Relaxed structures from a DFT study of N at the coincidence interface of Ru(0001) with β-Si3N4(0001)

They can include metastable forms and reference structures, such as a clean host or a free molecule. Learned potentials proposed many of the starting structures, and made any amorphous part.

A periodic cell (N97Ru150Si72), relaxed in r2SCAN with the first 67 atoms held:
319
Lattice="13.5215 0 0 -6.7608 11.71 0 0 0 24.551" pbc="T T T"
Ru 2.24 0.791 0.638
Ru 4.955 5.45 0.638
Ru -3.128 5.488 0.618
Ru -0.438 5.472 0.638
Ru 6.314 7.772 0.618
Ru -3.189 10.163 0.618
Ru 4.944 0.763 0.735
Ru -0.457 0.888 0.662
Ru -1.814 3.144 0.735
Ru 6.22 3.066 0.662
Ru 9.002 3.11 0.68
Ru 7.588 5.405 0.707
Ru -1.715 7.775 0.707
Ru 0.995 7.759 0.662
Ru 3.627 7.806 0.735
Ru -0.434 10.147 0.68
Ru -5.877 10.243 0.707
Ru 4.95 10.166 0.68
Ru 7.614 0.785 0.839
Ru 10.392 0.82 0.839
Ru 3.578 3.05 0.823
Ru 0.849 3.183 0.823
Ru 2.329 5.48 0.823
Ru -4.508 7.808 0.788
Ru 2.273 10.108 0.839
N 11.282 1.07 21.818
N 2.063 1.39 21.819
N 6.953 1.432 21.818
N 4.525 4.998 21.819
N 0.169 5.326 21.819
N 8.827 5.316 21.804
N -2.257 8.893 21.804
N 2.044 9.211 21.818
N 6.948 9.215 21.804
Si 9.543 3.704 21.879
Si -1.563 5.524 21.944
Si 5.563 6.399 21.944
Si 5.194 9.401 21.879
Si -1.219 10.318 21.879
Si -4.003 11.5 21.944
N 4.497 0.027 22.009
Si 5.221 1.648 21.953
Si -1.186 2.462 21.953
N -2.228 3.9 22.009
Si 2.723 7.603 21.953
N 4.488 7.787 22.009
N 9.013 0.001 23.216
Si 10.805 0.17 23.215
Si 7.971 1.469 23.215
N 8.974 2.833 23.203
N 2.252 3.904 23.213
Si 8.375 6.158 23.232
N -4.508 7.808 23.184
Si -2.761 8.08 23.232
Si 7.904 9.185 23.232
Si 1.502 10.075 23.215
N -0.181 10.261 23.203
N 4.724 10.329 23.203
Si 1.597 2.174 23.281
Si 4.079 4.202 23.281
Si 1.082 5.337 23.281
N -0.166 2.264 23.372
N 4.882 2.631 23.372
N -2.109 6.414 23.38
N 6.606 6.427 23.38
N 2.041 6.818 23.372
N -4.501 10.583 23.38
Ru 10.347 3.924 2.734
Ru 4.992 8.604 2.733
Ru -1.801 10.905 2.74
Ru 0.921 1.544 2.777
Ru 3.602 1.512 2.804
Ru 6.296 1.573 2.786
Ru 11.742 1.581 2.785
Ru -0.486 3.941 2.805
Ru 2.26 3.906 2.818
Ru 4.974 3.929 2.777
Ru 7.657 3.894 2.76
Ru -1.819 6.237 2.84
Ru 0.884 6.247 2.777
Ru 9.019 6.203 2.754
Ru 3.665 6.266 2.804
Ru 6.321 6.273 2.838
Ru -3.109 8.61 2.756
Ru -0.425 8.588 2.764
Ru 2.266 8.568 2.783
Ru 7.631 8.616 2.755
Ru -4.479 10.919 2.839
Ru 6.308 10.949 2.761
Ru 9.001 1.586 2.86
Ru 0.905 10.906 2.863
Ru 3.642 10.942 2.858
Ru -0.441 0.788 4.922
Ru 2.263 0.78 4.906
Ru 4.97 0.778 4.931
Ru 7.662 0.786 4.925
Ru 10.384 0.801 4.925
Ru -1.801 3.127 4.932
Ru 0.901 3.12 4.923
Ru 3.63 3.12 4.922
Ru 6.322 3.128 4.92
Ru 9.03 3.15 4.919
Ru -0.441 5.473 4.905
Ru 2.267 5.48 4.92
Ru 4.976 5.468 4.906
Ru 7.678 5.463 4.901
Ru 10.369 5.457 4.917
Ru -4.497 7.809 4.897
Ru -1.787 7.814 4.899
Ru 0.915 7.807 4.921
Ru 3.627 7.819 4.927
Ru 6.319 7.823 4.916
Ru -0.458 10.145 4.906
Ru 2.278 10.142 4.925
Ru 4.989 10.14 4.918
Ru -5.857 10.154 4.902
Ru -3.133 10.152 4.915
Ru 2.274 3.91 7.04
Ru 9.04 6.271 7.042
Ru -3.15 8.593 7.015
Ru -0.43 8.6 7.047
Ru 7.697 8.583 7.04
Ru 0.923 1.574 7.089
Ru 3.63 1.587 7.089
Ru 6.332 1.593 7.06
Ru 9.043 1.576 7.079
Ru 11.763 1.561 7.086
Ru -0.414 3.896 7.091
Ru 4.975 3.907 7.085
Ru 7.692 3.911 7.063
Ru 10.397 3.897 7.066
Ru 0.93 6.247 7.083
Ru 3.61 6.243 7.084
Ru 6.339 6.248 7.076
Ru -1.78 6.26 7.073
Ru 2.266 8.586 7.051
Ru 4.968 8.594 7.064
Ru -4.489 10.933 7.079
Ru 0.928 10.948 7.07
Ru 3.633 10.935 7.074
Ru 6.33 10.932 7.057
Ru -1.78 10.954 7.058
Ru -3.147 5.477 9.144
Ru 6.348 7.821 9.146
Ru -1.803 7.867 9.147
Ru 7.65 10.101 9.148
Ru -0.399 0.753 9.24
Ru 2.275 0.808 9.158
Ru 7.696 0.822 9.199
Ru 10.408 0.784 9.197
Ru 4.995 0.871 9.215
Ru -1.716 3.093 9.211
Ru 9.045 3.129 9.202
Ru 6.355 3.175 9.234
Ru -0.404 5.462 9.154
Ru 4.965 5.459 9.158
Ru 7.748 5.468 9.152
Ru -4.478 7.814 9.225
Ru 0.913 7.806 9.212
Ru 3.577 7.781 9.19
Ru -3.126 10.13 9.152
Ru -0.419 10.172 9.151
Ru 2.287 10.152 9.184
Ru 4.983 10.16 9.193
Ru 0.925 3.098 9.261
Ru 3.659 3.148 9.255
Ru 2.252 5.484 9.254
Ru -1.826 6.287 11.112
Ru 6.377 6.271 11.113
Ru -4.499 10.875 11.111
Ru 10.527 3.923 11.218
Ru -0.464 8.443 11.23
Ru 4.926 8.481 11.213
Ru 3.616 10.943 11.244
Ru -1.912 11.073 11.18
Ru 1.094 11.053 11.22
Ru 11.764 1.434 11.281
Ru 9.091 1.544 11.258
Ru 6.464 1.672 11.285
Ru 2.281 3.907 11.252
Ru 7.716 4.012 11.331
Ru 9.066 6.202 11.312
Ru -3.097 8.619 11.318
Ru 7.626 8.601 11.309
Ru 2.192 8.65 11.26
Ru 6.41 10.861 11.32
Ru 0.99 1.518 11.351
Ru 3.604 1.667 11.362
Ru -0.319 3.9 11.392
Ru 4.994 3.997 11.353
Ru 0.84 6.222 11.369
Ru 3.564 6.171 11.372
N -0.373 10.191 12.097
N 2.069 1.401 13.226
N 4.492 5.024 13.218
N 0.133 5.297 13.227
N 8.653 5.29 13.224
N 6.988 9.379 13.223
N 11.279 1.224 13.318
N 6.794 1.409 13.326
Si 5.094 1.577 13.332
Si -1.237 2.62 13.333
Si 9.363 3.724 13.308
Si -1.605 5.61 13.295
Si 5.61 6.381 13.278
Si 2.84 7.555 13.335
N -2.297 8.83 13.315
N 2.106 9.102 13.326
Si 5.276 9.54 13.307
Si -4.088 11.467 13.29
N 11.123 3.99 13.358
N 4.615 7.882 13.353
N -2.293 11.603 13.361
Si -1.289 10.174 13.535
N 2.231 3.908 14.526
Si 10.736 0.257 14.622
Si 7.894 1.394 14.628
Si 1.543 2.301 14.623
Si 3.967 4.12 14.623
Si 1.182 5.304 14.625
Si 8.245 6.197 14.646
N 8.957 7.798 14.618
Si 7.964 9.249 14.647
Si 1.56 10.059 14.639
N 2.22 11.705 14.551
N -0.202 2.523 14.727
N 4.644 2.499 14.735
N 8.919 2.83 14.707
N 6.525 6.369 14.745
N 2.254 6.697 14.73
Si -2.82 7.982 14.69
N 4.722 10.368 14.706
N -2.073 6.407 14.76
N -0.199 10.223 14.828
N -4.547 10.659 14.753
N 4.492 0.001 16.14
N 11.245 1.058 16.112
N 2.001 1.436 16.099
N 6.951 1.43 16.119
Si 5.2 1.625 16.15
Si -1.228 2.475 16.145
Si 9.479 3.71 16.119
N 11.244 3.897 16.115
N 4.486 4.943 16.102
N 0.206 5.346 16.103
N 8.757 5.323 16.094
Si 5.513 6.381 16.146
Si 2.726 7.614 16.148
N 4.481 7.817 16.112
N -2.287 8.848 16.145
N 2.022 9.228 16.125
N 6.957 9.252 16.099
Si 5.201 9.439 16.119
Si -1.557 5.515 16.152
Si -1.232 10.269 16.213
Si -4.032 11.535 16.153
N 8.996 0.001 17.533
Si 10.754 0.196 17.539
Si 7.95 1.426 17.54
Si 1.521 2.29 17.54
N 2.235 3.905 17.525
Si 3.992 4.094 17.543
Si 1.195 5.333 17.541
Si 8.275 6.187 17.532
N 8.989 7.802 17.539
Si 7.952 9.235 17.533
N -0.237 2.459 17.581
N 4.724 2.485 17.589
N 8.983 2.864 17.556
N -2.036 6.378 17.593
N 6.514 6.359 17.577
N 2.225 6.767 17.586
Si -2.777 7.987 17.563
Si 1.531 10.09 17.552
N -0.23 10.26 17.613
N 4.724 10.294 17.558
N -4.542 10.679 17.585
N 4.491 0.001 19.044
N 11.276 1.036 18.981
N 2.006 1.424 18.983
N 6.969 1.453 18.985
Si 5.209 1.621 19.032
Si -1.219 2.475 19.028
Si 9.502 3.713 18.99
N 11.26 3.902 19.033
N 4.507 4.941 18.985
N 0.211 5.349 18.988
N 8.762 5.321 18.968
Si -1.549 5.516 19.03
Si 5.536 6.378 19.024
Si 2.739 7.614 19.029
N 4.496 7.804 19.03
N -2.256 8.841 18.991
N 2.011 9.224 18.989
N 6.969 9.254 18.974
Si 5.207 9.422 18.991
Si -1.228 10.283 19.027
Si -4.026 11.523 19.026
N 9.009 0.002 20.441
Si 10.771 0.182 20.409
Si 7.971 1.438 20.408
Si 1.533 2.287 20.419
N 9.013 2.866 20.422
N 2.248 3.904 20.444
Si 4.005 4.095 20.421
Si 1.205 5.331 20.419
Si 8.289 6.192 20.398
N 9.005 7.804 20.425
Si -2.764 7.987 20.411
Si 7.969 9.234 20.398
Si 1.527 10.095 20.413
N -0.231 10.282 20.436
N 4.726 10.275 20.423
N -0.222 2.462 20.47
N 4.73 2.487 20.475
N -2.038 6.379 20.473
N 6.534 6.373 20.465
N 2.235 6.762 20.473
N -4.521 10.666 20.47

A periodic cell (N97Ru150Si72), relaxed in r2SCAN with the first 67 atoms held:
319
Lattice="13.5215 0 0 -6.7608 11.71 0 0 0 24.551" pbc="T T T"
Ru 2.24 0.791 0.638
Ru 4.955 5.45 0.638
Ru -3.128 5.488 0.618
Ru -0.438 5.472 0.638
Ru 6.314 7.772 0.618
Ru -3.189 10.163 0.618
Ru 4.944 0.763 0.735
Ru -0.457 0.888 0.662
Ru -1.814 3.144 0.735
Ru 6.22 3.066 0.662
Ru 9.002 3.11 0.68
Ru 7.588 5.405 0.707
Ru -1.715 7.775 0.707
Ru 0.995 7.759 0.662
Ru 3.627 7.806 0.735
Ru -0.434 10.147 0.68
Ru -5.877 10.243 0.707
Ru 4.95 10.166 0.68
Ru 7.614 0.785 0.839
Ru 10.392 0.82 0.839
Ru 3.578 3.05 0.823
Ru 0.849 3.183 0.823
Ru 2.329 5.48 0.823
Ru -4.508 7.808 0.788
Ru 2.273 10.108 0.839
N 11.282 1.07 21.818
N 2.063 1.39 21.819
N 6.953 1.432 21.818
N 4.525 4.998 21.819
N 0.169 5.326 21.819
N 8.827 5.316 21.804
N -2.257 8.893 21.804
N 2.044 9.211 21.818
N 6.948 9.215 21.804
Si 9.543 3.704 21.879
Si -1.563 5.524 21.944
Si 5.563 6.399 21.944
Si 5.194 9.401 21.879
Si -1.219 10.318 21.879
Si -4.003 11.5 21.944
N 4.497 0.027 22.009
Si 5.221 1.648 21.953
Si -1.186 2.462 21.953
N -2.228 3.9 22.009
Si 2.723 7.603 21.953
N 4.488 7.787 22.009
N 9.013 0.001 23.216
Si 10.805 0.17 23.215
Si 7.971 1.469 23.215
N 8.974 2.833 23.203
N 2.252 3.904 23.213
Si 8.375 6.158 23.232
N -4.508 7.808 23.184
Si -2.761 8.08 23.232
Si 7.904 9.185 23.232
Si 1.502 10.075 23.215
N -0.181 10.261 23.203
N 4.724 10.329 23.203
Si 1.597 2.174 23.281
Si 4.079 4.202 23.281
Si 1.082 5.337 23.281
N -0.166 2.264 23.372
N 4.882 2.631 23.372
N -2.109 6.414 23.38
N 6.606 6.427 23.38
N 2.041 6.818 23.372
N -4.501 10.583 23.38
Ru 10.34 3.921 2.736
Ru 4.986 8.604 2.735
Ru -1.802 10.9 2.735
Ru 0.915 1.542 2.777
Ru 3.598 1.509 2.806
Ru 6.291 1.57 2.787
Ru 11.736 1.579 2.788
Ru -0.493 3.939 2.806
Ru 2.254 3.905 2.818
Ru 4.969 3.926 2.778
Ru 7.652 3.891 2.761
Ru -1.826 6.237 2.841
Ru 0.88 6.246 2.778
Ru 9.013 6.203 2.762
Ru 3.657 6.266 2.807
Ru 6.315 6.271 2.84
Ru -3.115 8.608 2.762
Ru -0.431 8.589 2.762
Ru 2.259 8.568 2.786
Ru 7.626 8.614 2.762
Ru -4.487 10.916 2.84
Ru 6.301 10.947 2.762
Ru 8.995 1.583 2.864
Ru 0.896 10.903 2.863
Ru 3.634 10.941 2.862
Ru 2.25 0.781 4.904
Ru 4.963 0.772 4.932
Ru 7.647 0.779 4.934
Ru 10.37 0.795 4.933
Ru 13.066 0.784 4.924
Ru 0.888 3.117 4.923
Ru 3.616 3.116 4.924
Ru 6.31 3.12 4.924
Ru 9.014 3.144 4.923
Ru 11.707 3.121 4.933
Ru 10.356 5.449 4.924
Ru -0.45 5.468 4.904
Ru 2.254 5.479 4.924
Ru 4.96 5.463 4.906
Ru 7.666 5.453 4.906
Ru -1.796 7.819 4.905
Ru 0.904 7.808 4.925
Ru 3.609 7.818 4.932
Ru 6.299 7.822 4.924
Ru 9.013 7.807 4.9
Ru -3.138 10.149 4.923
Ru -0.47 10.141 4.923
Ru 2.262 10.137 4.933
Ru 4.974 10.137 4.923
Ru 7.647 10.152 4.906
Ru 2.255 3.906 7.042
Ru 9.021 6.255 7.038
Ru -3.162 8.59 7.038
Ru 7.668 8.582 7.038
Ru 0.9 1.57 7.086
Ru 3.612 1.582 7.088
Ru 6.315 1.583 7.09
Ru 9.021 1.565 7.091
Ru 11.737 1.553 7.091
Ru -0.435 3.892 7.089
Ru 4.955 3.898 7.084
Ru 7.672 3.904 7.07
Ru 10.374 3.887 7.074
Ru 0.912 6.247 7.086
Ru 3.589 6.243 7.087
Ru 6.315 6.24 7.053
Ru -1.795 6.253 7.052
Ru -0.453 8.597 7.068
Ru 2.238 8.582 7.089
Ru 4.941 8.594 7.074
Ru -4.511 10.934 7.053
Ru -1.79 10.945 7.072
Ru 0.899 10.934 7.087
Ru 3.607 10.928 7.09
Ru 6.307 10.925 7.068
Ru 2.249 0.816 9.144
Ru 4.932 5.445 9.144
Ru -0.419 5.454 9.145
Ru 10.357 5.465 9.148
Ru 6.314 7.816 9.149
Ru -3.15 10.142 9.149
Ru -0.427 0.75 9.246
Ru 4.963 0.849 9.21
Ru 7.666 0.793 9.214
Ru 10.376 0.774 9.216
Ru -1.746 3.087 9.21
Ru 9.015 3.114 9.212
Ru 6.327 3.16 9.247
Ru 7.721 5.451 9.153
Ru -4.507 7.808 9.157
Ru 0.864 7.806 9.246
Ru 3.545 7.778 9.21
Ru -1.82 7.864 9.152
Ru 2.242 10.147 9.214
Ru 7.621 10.107 9.151
Ru -0.444 10.154 9.208
Ru 4.951 10.154 9.21
Ru 0.9 3.094 9.259
Ru 3.634 3.137 9.26
Ru 2.228 5.483 9.26
Ru 6.312 6.238 11.096
Ru -1.791 6.251 11.096
Ru -4.515 10.938 11.096
Ru 10.498 3.91 11.229
Ru 4.899 8.474 11.23
Ru -1.869 11.041 11.229
Ru 11.723 1.424 11.284
Ru 9.039 1.507 11.267
Ru 6.432 1.635 11.283
Ru 2.255 3.905 11.254
Ru 7.671 3.999 11.339
Ru 9.044 6.144 11.319
Ru -0.534 8.553 11.331
Ru 7.561 8.616 11.32
Ru -3.078 8.665 11.325
Ru 2.133 8.658 11.284
Ru 3.548 10.939 11.265
Ru 6.388 10.876 11.335
Ru 0.936 10.977 11.263
Ru 0.966 1.513 11.357
Ru 3.556 1.647 11.379
Ru -0.346 3.912 11.382
Ru 4.971 3.984 11.355
Ru 0.832 6.222 11.357
Ru 3.56 6.157 11.378
N -4.507 7.806 12.211
N 2.098 1.393 13.225
N 4.508 5.025 13.225
N 0.157 5.294 13.223
N 11.321 1.207 13.324
N 6.819 1.395 13.323
Si 5.11 1.56 13.328
Si -1.202 2.605 13.328
Si 9.386 3.701 13.323
N 8.645 5.24 13.26
Si -1.577 5.587 13.286
Si 5.626 6.381 13.286
Si 2.857 7.549 13.328
N -2.105 8.774 13.263
N 2.149 9.114 13.324
N 6.977 9.411 13.261
Si 5.274 9.539 13.323
Si -1.139 10.181 13.324
Si -4.047 11.456 13.287
N 11.148 3.971 13.361
N 4.626 7.878 13.361
N -2.251 11.575 13.362
N 2.254 3.905 14.527
N 9.015 0.002 14.551
Si 10.763 0.261 14.631
Si 7.916 1.386 14.632
Si 1.571 2.296 14.623
Si 3.989 4.117 14.623
Si 1.203 5.301 14.623
Si 1.605 10.068 14.631
N -0.173 2.52 14.728
N 4.668 2.495 14.727
N 8.948 2.811 14.722
Si 8.278 6.19 14.661
N -2.048 6.388 14.748
N 6.555 6.388 14.748
N 2.267 6.7 14.726
N -4.508 7.807 14.672
Si -2.741 7.979 14.663
Si 7.982 9.254 14.662
N -0.146 10.248 14.721
N 4.721 10.364 14.721
N -4.507 10.648 14.748
N 4.519 0.005 16.116
N 11.271 1.058 16.118
N 2.024 1.431 16.1
N 6.971 1.426 16.118
Si 5.222 1.626 16.145
Si -1.203 2.474 16.145
Si 9.501 3.703 16.127
N 11.265 3.893 16.116
N 4.511 4.942 16.1
N 0.226 5.341 16.099
N 8.78 5.318 16.107
Si -1.536 5.507 16.147
Si 5.536 6.385 16.147
Si 2.743 7.614 16.145
N 4.498 7.816 16.116
N -2.234 8.849 16.108
N 2.041 9.229 16.118
N 6.976 9.256 16.108
Si 5.216 9.439 16.127
Si -1.195 10.281 16.127
Si -4 11.531 16.148
N 9.014 0.001 17.531
Si 10.771 0.197 17.542
Si 7.967 1.425 17.542
Si 1.54 2.288 17.541
N 2.253 3.905 17.523
Si 4.01 4.095 17.54
Si 1.21 5.331 17.54
Si 8.297 6.191 17.538
N -4.507 7.808 17.537
Si -2.748 7.995 17.539
Si 7.973 9.238 17.539
Si 1.545 10.092 17.542
N -0.219 2.46 17.584
N 4.741 2.486 17.583
N 8.998 2.862 17.562
N -2.017 6.381 17.581
N 6.533 6.364 17.581
N 2.238 6.768 17.583
N -0.216 10.267 17.562
N 4.739 10.294 17.562
N -4.517 10.678 17.581
N 4.505 0.004 19.031
N 11.287 1.037 18.983
N 2.018 1.423 18.985
N 6.98 1.452 18.983
Si 5.22 1.621 19.028
Si -1.208 2.477 19.028
Si 9.513 3.714 18.994
N -2.251 3.905 19.031
N 4.52 4.941 18.984
N 0.222 5.349 18.984
N 8.775 5.324 18.974
Si -1.538 5.52 19.025
Si 5.547 6.38 19.024
Si 2.747 7.615 19.028
N 4.505 7.805 19.031
N -2.237 8.843 18.974
N 2.014 9.225 18.984
N 6.982 9.256 18.974
Si 5.219 9.422 18.994
Si -1.212 10.287 18.994
Si -4.011 11.524 19.025
N 9.013 0.001 20.439
Si 10.776 0.182 20.409
Si 7.976 1.437 20.409
Si 1.539 2.287 20.419
N 9.018 2.866 20.422
N 2.253 3.905 20.442
Si 4.011 4.095 20.419
Si 1.209 5.332 20.419
Si 8.296 6.196 20.4
N -4.508 7.808 20.422
Si -2.753 7.993 20.4
Si 7.976 9.235 20.4
Si 1.528 10.094 20.409
N -0.23 10.283 20.423
N 4.731 10.275 20.422
N -0.216 2.463 20.471
N 4.735 2.487 20.471
N -2.03 6.382 20.468
N 6.54 6.375 20.468
N 2.239 6.763 20.471
N -4.512 10.666 20.468

A periodic cell (N97Ru150Si72), relaxed in r2SCAN with the first 67 atoms held:
319
Lattice="13.5215 0 0 -6.7608 11.71 0 0 0 24.551" pbc="T T T"
Ru 2.24 0.791 0.638
Ru 4.955 5.45 0.638
Ru -3.128 5.488 0.618
Ru -0.438 5.472 0.638
Ru 6.314 7.772 0.618
Ru -3.189 10.163 0.618
Ru 4.944 0.763 0.735
Ru -0.457 0.888 0.662
Ru -1.814 3.144 0.735
Ru 6.22 3.066 0.662
Ru 9.002 3.11 0.68
Ru 7.588 5.405 0.707
Ru -1.715 7.775 0.707
Ru 0.995 7.759 0.662
Ru 3.627 7.806 0.735
Ru -0.434 10.147 0.68
Ru -5.877 10.243 0.707
Ru 4.95 10.166 0.68
Ru 7.614 0.785 0.839
Ru 10.392 0.82 0.839
Ru 3.578 3.05 0.823
Ru 0.849 3.183 0.823
Ru 2.329 5.48 0.823
Ru -4.508 7.808 0.788
Ru 2.273 10.108 0.839
N 11.282 1.07 21.818
N 2.063 1.39 21.819
N 6.953 1.432 21.818
N 4.525 4.998 21.819
N 0.169 5.326 21.819
N 8.827 5.316 21.804
N -2.257 8.893 21.804
N 2.044 9.211 21.818
N 6.948 9.215 21.804
Si 9.543 3.704 21.879
Si -1.563 5.524 21.944
Si 5.563 6.399 21.944
Si 5.194 9.401 21.879
Si -1.219 10.318 21.879
Si -4.003 11.5 21.944
N 4.497 0.027 22.009
Si 5.221 1.648 21.953
Si -1.186 2.462 21.953
N -2.228 3.9 22.009
Si 2.723 7.603 21.953
N 4.488 7.787 22.009
N 9.013 0.001 23.216
Si 10.805 0.17 23.215
Si 7.971 1.469 23.215
N 8.974 2.833 23.203
N 2.252 3.904 23.213
Si 8.375 6.158 23.232
N -4.508 7.808 23.184
Si -2.761 8.08 23.232
Si 7.904 9.185 23.232
Si 1.502 10.075 23.215
N -0.181 10.261 23.203
N 4.724 10.329 23.203
Si 1.597 2.174 23.281
Si 4.079 4.202 23.281
Si 1.082 5.337 23.281
N -0.166 2.264 23.372
N 4.882 2.631 23.372
N -2.109 6.414 23.38
N 6.606 6.427 23.38
N 2.041 6.818 23.372
N -4.501 10.583 23.38
Ru 10.345 3.92 2.736
Ru 4.99 8.603 2.735
Ru -1.798 10.901 2.737
Ru 0.922 1.543 2.785
Ru 3.601 1.511 2.808
Ru 6.295 1.571 2.788
Ru 11.737 1.579 2.792
Ru -0.488 3.94 2.803
Ru 2.258 3.905 2.819
Ru 4.973 3.927 2.78
Ru 7.655 3.891 2.765
Ru -1.821 6.236 2.844
Ru 0.884 6.247 2.779
Ru 9.017 6.203 2.758
Ru 3.662 6.264 2.808
Ru 6.318 6.27 2.843
Ru -3.111 8.607 2.757
Ru -0.427 8.588 2.762
Ru 2.263 8.568 2.785
Ru 7.629 8.613 2.756
Ru -4.481 10.918 2.839
Ru 6.305 10.945 2.769
Ru 8.998 1.584 2.863
Ru 0.899 10.904 2.863
Ru 3.638 10.94 2.862
Ru -0.445 0.784 4.916
Ru 2.263 0.781 4.914
Ru 4.973 0.774 4.935
Ru 7.656 0.782 4.936
Ru 10.374 0.801 4.934
Ru 0.899 3.12 4.928
Ru 3.627 3.117 4.928
Ru 6.319 3.121 4.931
Ru 9.023 3.143 4.927
Ru 11.713 3.125 4.941
Ru -0.444 5.472 4.906
Ru 2.263 5.48 4.926
Ru 4.971 5.464 4.913
Ru 7.674 5.458 4.908
Ru 10.363 5.453 4.923
Ru -4.498 7.805 4.904
Ru -1.791 7.815 4.903
Ru 0.912 7.807 4.926
Ru 3.618 7.815 4.933
Ru 6.313 7.819 4.922
Ru -3.131 10.145 4.915
Ru -0.461 10.142 4.924
Ru 2.267 10.136 4.931
Ru 4.979 10.133 4.928
Ru 7.661 10.144 4.905
Ru 2.267 3.905 7.047
Ru 9.035 6.262 7.048
Ru -3.155 8.588 7.047
Ru 7.689 8.578 7.046
Ru 0.923 1.571 7.081
Ru 3.628 1.583 7.098
Ru 6.335 1.585 7.097
Ru 9.038 1.567 7.099
Ru 11.746 1.554 7.085
Ru -0.426 3.897 7.07
Ru 4.972 3.902 7.094
Ru 7.687 3.9 7.079
Ru 10.388 3.889 7.075
Ru 0.921 6.248 7.091
Ru 3.603 6.24 7.095
Ru 6.333 6.243 7.084
Ru -1.784 6.256 7.081
Ru -0.437 8.6 7.064
Ru 2.251 8.583 7.087
Ru 4.957 8.588 7.072
Ru -4.492 10.927 7.052
Ru -1.776 10.948 7.069
Ru 0.913 10.941 7.089
Ru 3.618 10.928 7.062
Ru 6.322 10.914 7.053
Ru -3.152 5.473 9.148
Ru -3.129 10.138 9.137
Ru 7.644 10.094 9.147
Ru -0.402 0.748 9.179
Ru 2.269 0.808 9.163
Ru 7.698 0.805 9.24
Ru 10.4 0.773 9.216
Ru 4.993 0.855 9.218
Ru -1.719 3.077 9.217
Ru 9.038 3.11 9.227
Ru -0.413 5.458 9.157
Ru 4.957 5.454 9.165
Ru 7.743 5.458 9.159
Ru -4.485 7.809 9.231
Ru 0.882 7.809 9.245
Ru 3.558 7.778 9.209
Ru 6.341 7.818 9.15
Ru -1.808 7.869 9.151
Ru 2.254 10.149 9.203
Ru -0.426 10.162 9.21
Ru 4.957 10.154 9.202
Ru 0.92 3.096 9.252
Ru 3.654 3.14 9.26
Ru 6.35 3.161 9.257
Ru 2.242 5.482 9.262
Ru -1.816 6.285 11.106
Ru 6.375 6.265 11.117
Ru -4.475 10.862 11.105
Ru 10.524 3.926 11.214
Ru 4.913 8.483 11.218
Ru -1.85 11.039 11.223
Ru 9.121 1.504 11.319
Ru 11.78 1.458 11.329
Ru 6.466 1.639 11.302
Ru 2.27 3.904 11.256
Ru 9.064 6.196 11.308
Ru -3.101 8.649 11.313
Ru -0.523 8.575 11.314
Ru 7.629 8.584 11.314
Ru 2.146 8.661 11.282
Ru 6.372 10.78 11.341
Ru 3.548 10.91 11.255
Ru 0.96 10.982 11.269
Ru 1.058 1.552 11.372
Ru 3.623 1.663 11.379
Ru -0.335 3.95 11.376
Ru 4.988 3.998 11.355
Ru 7.707 4.012 11.352
Ru 0.843 6.23 11.36
Ru 3.559 6.165 11.377
N -0.291 0.633 12.374
N 2.198 1.411 13.237
N 4.495 5.019 13.223
N 0.136 5.297 13.224
N 8.637 5.284 13.212
N -2.185 8.764 13.235
N 6.989 9.298 13.245
N 6.802 1.384 13.333
N 10.97 1.356 13.342
Si 5.096 1.544 13.344
Si 9.34 3.71 13.311
Si -1.596 5.609 13.285
Si 5.616 6.374 13.283
Si 2.838 7.55 13.33
N 2.141 9.119 13.328
Si 5.285 9.509 13.327
Si -1.169 10.143 13.316
Si -4.036 11.444 13.286
Si -1.346 2.612 13.361
N 11.091 4.02 13.356
N 4.61 7.866 13.358
N -2.247 11.551 13.361
N 2.228 3.901 14.524
Si 10.69 0.262 14.631
Si 7.888 1.391 14.646
Si 1.548 2.288 14.601
Si 3.969 4.111 14.623
Si 1.183 5.3 14.621
Si 8.259 6.199 14.637
N 9 7.796 14.59
Si 7.983 9.232 14.646
Si 1.567 10.052 14.639
N 2.195 11.692 14.597
N -0.227 2.489 14.692
N 4.66 2.494 14.735
N 8.871 2.853 14.726
N 6.538 6.375 14.747
N 2.25 6.698 14.727
Si -2.774 7.969 14.652
N -0.184 10.203 14.715
N 4.732 10.385 14.696
N -4.53 10.644 14.741
N -2.053 6.397 14.753
N 4.495 0.003 16.113
N 11.235 1.053 16.116
N 1.991 1.429 16.089
N 6.946 1.419 16.132
Si -1.232 2.463 16.139
Si 9.47 3.714 16.122
N 11.242 3.888 16.107
N 4.489 4.943 16.1
N 0.21 5.334 16.1
N 8.769 5.335 16.093
Si -1.552 5.504 16.147
Si 5.52 6.383 16.145
Si 2.731 7.612 16.145
N 4.486 7.822 16.108
N -2.268 8.847 16.1
N 2.022 9.221 16.122
N 6.969 9.25 16.096
Si 5.211 9.447 16.116
Si -1.225 10.273 16.124
Si -4.027 11.532 16.141
Si 5.201 1.624 16.153
Si 10.753 0.193 17.544
Si 7.951 1.423 17.547
Si 1.521 2.286 17.533
N 2.238 3.901 17.522
Si 3.994 4.094 17.542
Si 1.198 5.328 17.539
Si 8.283 6.195 17.529
N 8.999 7.809 17.525
Si -2.765 7.992 17.535
Si 7.96 9.239 17.532
Si 1.527 10.089 17.543
N 2.236 11.708 17.543
N -0.238 2.456 17.573
N 4.722 2.485 17.59
N 8.979 2.866 17.56
N -2.029 6.379 17.581
N 6.519 6.362 17.577
N 2.229 6.763 17.583
N -0.235 10.261 17.556
N 4.731 10.295 17.556
N -4.534 10.681 17.578
N 4.495 0.003 19.031
N 11.277 1.036 18.983
N 2.005 1.423 18.979
N 6.969 1.452 18.989
Si 5.209 1.621 19.031
Si -1.218 2.476 19.025
Si 9.502 3.716 18.99
N 11.261 3.905 19.028
N 4.51 4.941 18.985
N 0.213 5.348 18.985
N 8.767 5.327 18.967
Si -1.547 5.519 19.024
Si 5.539 6.379 19.023
Si 2.738 7.614 19.027
N 4.497 7.804 19.029
N -2.249 8.842 18.971
N 2.003 9.222 18.983
N 6.974 9.255 18.971
Si 5.211 9.421 18.99
Si -1.223 10.285 18.992
Si -4.022 11.524 19.021
N 9.009 0 20.443
Si 10.771 0.181 20.41
Si 7.972 1.437 20.409
Si 1.534 2.286 20.416
N 9.014 2.867 20.422
N 2.248 3.904 20.442
Si 4.006 4.095 20.42
Si 1.205 5.331 20.418
Si 8.292 6.195 20.397
N 9.009 7.808 20.42
Si -2.758 7.992 20.4
Si 7.971 9.236 20.397
Si 1.524 10.093 20.409
N -0.236 10.281 20.419
N 4.727 10.274 20.421
N -0.222 2.463 20.467
N 4.729 2.487 20.475
N -2.034 6.382 20.469
N 6.535 6.374 20.465
N 2.236 6.762 20.472
N -4.517 10.667 20.466
